Relaxed structures: MoSeTe on MgAl2S4

In the stack, the two sheets are strained by up to about 3% to share a cell.

The stack (Al14Mg7Mo9S28Se9Te9), relaxed in r2SCAN+rVV10:
76
Lattice="10.0044 0 0 5.0022 8.6641 0 0 0 30.2065" pbc="T T F"
S 0 0 7.063
S 6.429 1.234 7.067
S 2.857 2.479 7.067
S 9.287 3.713 7.068
S 5.721 4.95 7.067
S 12.149 6.186 7.068
S 8.576 7.428 7.068
Al 4.285 0.827 7.973
Al 10.718 2.062 7.978
Al 7.145 3.297 7.975
Al 3.576 4.539 7.973
Al 10.005 5.776 7.976
Al 6.431 7.014 7.978
Al 12.864 8.251 7.978
S 4.283 0.827 10.136
S 10.721 2.062 10.141
S 7.144 3.298 10.138
S 3.577 4.541 10.136
S 10.004 5.775 10.138
S 6.43 7.013 10.141
S 12.862 8.254 10.141
Mg 0.001 -0.001 11.509
Mg 6.426 1.243 11.492
Mg 2.865 2.479 11.491
Mg 9.282 3.715 11.498
Mg 5.712 4.958 11.5
Mg 12.149 6.18 11.498
Mg 8.583 7.431 11.498
S 2.149 0.412 12.864
S 8.572 1.652 12.865
S 5.001 2.886 12.857
S 11.429 4.121 12.858
S 7.86 5.369 12.857
S 4.284 6.6 12.863
S 10.725 7.839 12.856
Al 2.144 0.414 15.024
Al 8.573 1.647 15.025
Al 5 2.885 15.017
Al 11.43 4.129 15.018
Al 7.867 5.364 15.016
Al 4.29 6.603 15.023
Al 10.717 7.836 15.016
S 0.002 0 15.939
S 6.423 1.229 15.926
S 2.852 2.484 15.924
S 9.287 3.712 15.933
S 5.725 4.947 15.912
S 12.149 6.19 15.928
S 8.579 7.427 15.932
Te 3.655 2.092 19.716
Te 6.983 2.104 19.713
Te 10.317 2.095 19.7
Te 5.306 4.983 19.724
Te 8.642 4.99 19.706
Te 11.981 4.975 19.71
Te 6.976 7.871 19.703
Te 10.318 7.872 19.702
Te 13.644 7.868 19.703
Mo 0.308 0.17 21.592
Mo 3.646 0.166 21.596
Mo 6.981 0.172 21.595
Mo 1.979 3.053 21.598
Mo 5.316 3.057 21.608
Mo 8.652 3.062 21.596
Mo 3.639 5.947 21.603
Mo 6.979 5.949 21.601
Mo 10.315 5.946 21.595
Se 3.646 2.09 23.237
Se 6.988 2.095 23.236
Se 10.316 2.092 23.232
Se 5.312 4.987 23.24
Se 8.649 4.986 23.233
Se 11.979 4.98 23.235
Se 6.978 7.875 23.232
Se 10.317 7.87 23.232
Se 13.649 7.875 23.233
